Relaxed structures: Ca3PBr3

In Ca3PBr3, every Ca atom was replaced by Mg or Sr. Each began in the structure of Ca3PBr3, and the atoms and the lattice relaxed within its symmetry.

Ca3PBr3 (Pm-3m), relaxed in PBEsol+D3(BJ)-ATM (our DFT code):
{"group": "Pm-3m", "cell": {"a": 5.728}, "sites": [["Br", "3d", 0, 0, 0.5], ["Ca", "3c", 0, 0.5, 0.5], ["P", "1b", 0.5, 0.5, 0.5]]}

Ca3PBr3 (Pm-3m), relaxed in r2SCAN+D3(BJ)-ATM (our DFT code):
{"group": "Pm-3m", "cell": {"a": 5.834}, "sites": [["Br", "3d", 0, 0, 0.5], ["Ca", "3c", 0, 0.5, 0.5], ["P", "1b", 0.5, 0.5, 0.5]]}

Ca3PBr3 (Pm-3m), relaxed in SCAN+rVV10 (VASP):
{"group": "Pm-3m", "cell": {"a": 5.844}, "sites": [["Br", "3d", 0, 0, 0.5], ["Ca", "3c", 0, 0.5, 0.5], ["P", "1b", 0.5, 0.5, 0.5]]}

Ca3PBr3 (Pm-3m), relaxed in LDA (SIESTA):
{"group": "Pm-3m", "cell": {"a": 5.703}, "sites": [["Br", "3d", 0, 0, 0.5], ["Ca", "3c", 0, 0.5, 0.5], ["P", "1b", 0.5, 0.5, 0.5]]}

Mg3PBr3 (Pm-3m), relaxed in PBEsol (VASP):
{"group": "Pm-3m", "cell": {"a": 5.395}, "sites": [["Br", "3d", 0, 0, 0.5], ["Mg", "3c", 0, 0.5, 0.5], ["P", "1b", 0.5, 0.5, 0.5]]}

Mg3PBr3 (Pm-3m), relaxed in SCAN+rVV10 (VASP):
{"group": "Pm-3m", "cell": {"a": 5.391}, "sites": [["Br", "3d", 0, 0, 0.5], ["Mg", "3c", 0, 0.5, 0.5], ["P", "1b", 0.5, 0.5, 0.5]]}

Mg3PBr3 (Pm-3m), relaxed in HSE06 (VASP):
{"group": "Pm-3m", "cell": {"a": 5.417}, "sites": [["Br", "3d", 0, 0, 0.5], ["Mg", "3c", 0, 0.5, 0.5], ["P", "1b", 0.5, 0.5, 0.5]]}

Mg3PBr3 (Pm-3m), relaxed in LDA (SIESTA):
{"group": "Pm-3m", "cell": {"a": 5.359}, "sites": [["Br", "3d", 0, 0, 0.5], ["Mg", "3c", 0, 0.5, 0.5], ["P", "1b", 0.5, 0.5, 0.5]]}

Sr3PBr3 (Pm-3m), relaxed in PBEsol+D3(BJ)-ATM (our DFT code):
{"group": "Pm-3m", "cell": {"a": 6.049}, "sites": [["Br", "3d", 0, 0, 0.5], ["P", "1b", 0.5, 0.5, 0.5], ["Sr", "3c", 0, 0.5, 0.5]]}

Sr3PBr3 (Pm-3m), relaxed in r2SCAN+D3(BJ)-ATM (our DFT code):
{"group": "Pm-3m", "cell": {"a": 6.169}, "sites": [["Br", "3d", 0, 0, 0.5], ["P", "1b", 0.5, 0.5, 0.5], ["Sr", "3c", 0, 0.5, 0.5]]}

Sr3PBr3 (Pm-3m), relaxed in SCAN+rVV10 (VASP):
{"group": "Pm-3m", "cell": {"a": 6.167}, "sites": [["Br", "3d", 0, 0, 0.5], ["P", "1b", 0.5, 0.5, 0.5], ["Sr", "3c", 0, 0.5, 0.5]]}

Sr3PBr3 (Pm-3m), relaxed in LDA (SIESTA):
{"group": "Pm-3m", "cell": {"a": 6.025}, "sites": [["Br", "3d", 0, 0, 0.5], ["P", "1b", 0.5, 0.5, 0.5], ["Sr", "3c", 0, 0.5, 0.5]]}

Sr3PBr3 (Pm-3m), held on the lattice of Ca3PBr3, relaxed in r2SCAN (our DFT code):
{"group": "Pm-3m", "cell": {"a": 5.865}, "sites": [["Br", "3d", 0, 0, 0.5], ["P", "1b", 0.5, 0.5, 0.5], ["Sr", "3c", 0, 0.5, 0.5]]}

Sr3PBr3 (Pm-3m), held on the lattice of Ca3PBr3, relaxed in PBEsol (VASP):
{"group": "Pm-3m", "cell": {"a": 5.804}, "sites": [["Br", "3d", 0, 0, 0.5], ["P", "1b", 0.5, 0.5, 0.5], ["Sr", "3c", 0, 0.5, 0.5]]}

Sr3PBr3 (Pm-3m), held on the lattice of Ca3PBr3, relaxed in SCAN+rVV10 (VASP):
{"group": "Pm-3m", "cell": {"a": 5.844}, "sites": [["Br", "3d", 0, 0, 0.5], ["P", "1b", 0.5, 0.5, 0.5], ["Sr", "3c", 0, 0.5, 0.5]]}

Sr3PBr3 (Pm-3m), held on the lattice of Ca3PBr3, relaxed in HSE06 (VASP):
{"group": "Pm-3m", "cell": {"a": 5.883}, "sites": [["Br", "3d", 0, 0, 0.5], ["P", "1b", 0.5, 0.5, 0.5], ["Sr", "3c", 0, 0.5, 0.5]]}

Sr3PBr3 (Pm-3m), held on the lattice of Ca3PBr3, relaxed in LDA (SIESTA):
{"group": "Pm-3m", "cell": {"a": 5.703}, "sites": [["Br", "3d", 0, 0, 0.5], ["P", "1b", 0.5, 0.5, 0.5], ["Sr", "3c", 0, 0.5, 0.5]]}
